Relaxed surfaces of IrYW3Se12 (P312)

Miller indices refer to the conventional cell with roughly a = 11.4 Å, c = 5.9 Å. A slab's termination, or an adsorbate's site, needn't be the most stable one. Unless it was free, the lattice is the bulk crystal's, which may come from another functional.

A (0001) slab (2 Ir, 24 Se, 6 W and 2 Y atoms), relaxed in r2SCAN+rVV10:
34
Lattice="11.142 0 0 -5.571 9.6493 0 0 0 24.0222" pbc="T T F"
Se 2.004 0.354 7.493
Se 9.833 1.558 7.493
Se 4.876 7.736 7.493
Se 1.09 4.347 7.702
Se -2.352 6.532 7.702
Se 1.262 8.42 7.702
Ir 0 0 9.004
W -0.153 2.909 9.017
W 3.128 8.062 9.017
W -2.975 8.327 9.017
Y 0 6.433 9.324
Se -1.48 4.223 10.408
Se 2.654 6.256 10.408
Se -1.174 8.819 10.408
Se 9.108 0.176 10.498
Se 1.169 1.673 10.498
Se 6.436 7.8 10.498
Se 2.034 0.176 13.524
Se 9.973 1.673 13.524
Se 4.706 7.8 13.524
Se 1.48 4.223 13.614
Se -2.654 6.256 13.614
Se 1.174 8.819 13.614
Y 0 6.433 14.698
Ir 0 0 15.018
W 0.153 2.909 15.005
W -3.128 8.062 15.005
W 2.975 8.327 15.005
Se -1.09 4.347 16.32
Se 2.352 6.532 16.32
Se -1.262 8.42 16.32
Se 9.138 0.354 16.529
Se 1.309 1.558 16.529
Se 6.266 7.736 16.529

A (0001) slab (3 Ir, 36 Se, 9 W and 3 Y atoms), relaxed in r2SCAN+rVV10 with the first 17 atoms held:
51
Lattice="11.142 0 0 -5.571 9.6493 0 0 0 29.8177" pbc="T T F"
Se 2.033 0.266 13.445
Se 9.895 1.627 13.445
Se 4.785 7.756 13.445
Se 1.28 4.28 13.538
Se -2.504 6.401 13.538
Se 1.225 8.618 13.538
Ir 0 0 14.909
W 0 2.93 14.909
Y 0 6.433 14.909
W -3.034 8.184 14.909
W 3.034 8.184 14.909
Se -1.28 4.28 16.279
Se 2.504 6.401 16.279
Se -1.225 8.618 16.279
Se 9.109 0.266 16.372
Se 1.247 1.627 16.372
Se 6.357 7.756 16.372
Se 2 0.382 7.413
Se 9.811 1.541 7.413
Se 4.902 7.727 7.413
Se 1.019 4.373 7.64
Se -2.293 6.58 7.64
Se 1.274 8.345 7.64
Ir 0 0 8.925
W -0.208 2.913 8.942
W 3.152 8.012 8.942
W -2.944 8.373 8.942
Y 0 6.433 9.352
Se -1.555 4.213 10.326
Se 2.7 6.196 10.326
Se -1.145 8.89 10.326
Se 9.106 0.138 10.418
Se 1.138 1.694 10.418
Se 6.469 7.817 10.418
Se 2.036 0.138 19.4
Se 10.004 1.694 19.4
Se 4.673 7.817 19.4
Se 1.555 4.213 19.492
Se -2.7 6.196 19.492
Se 1.145 8.89 19.492
Y 0 6.433 20.466
Ir 0 0 20.893
W 0.208 2.913 20.875
W -3.152 8.012 20.875
W 2.944 8.373 20.875
Se -1.019 4.373 22.178
Se 2.293 6.58 22.178
Se -1.274 8.345 22.178
Se 9.143 0.382 22.405
Se 1.331 1.541 22.405
Se 6.24 7.727 22.405
